Relaxed crystal structures

InSbO3 (Pna21), relaxed in r2SCAN:
{"group": "Pna2_1", "cell": {"a": 5.943, "b": 5.39, "c": 8.634}, "sites": [["Sb", "4a", 0.0682, 0.0083, 0], ["In", "4a", 0.014, 0.5055, 0.2191], ["O", "4a", 0.0396, 0.6358, 0.4537], ["O", "4a", 0.1772, 0.1526, 0.2011], ["O", "4a", 0.1788, 0.1743, 0.6338]]}
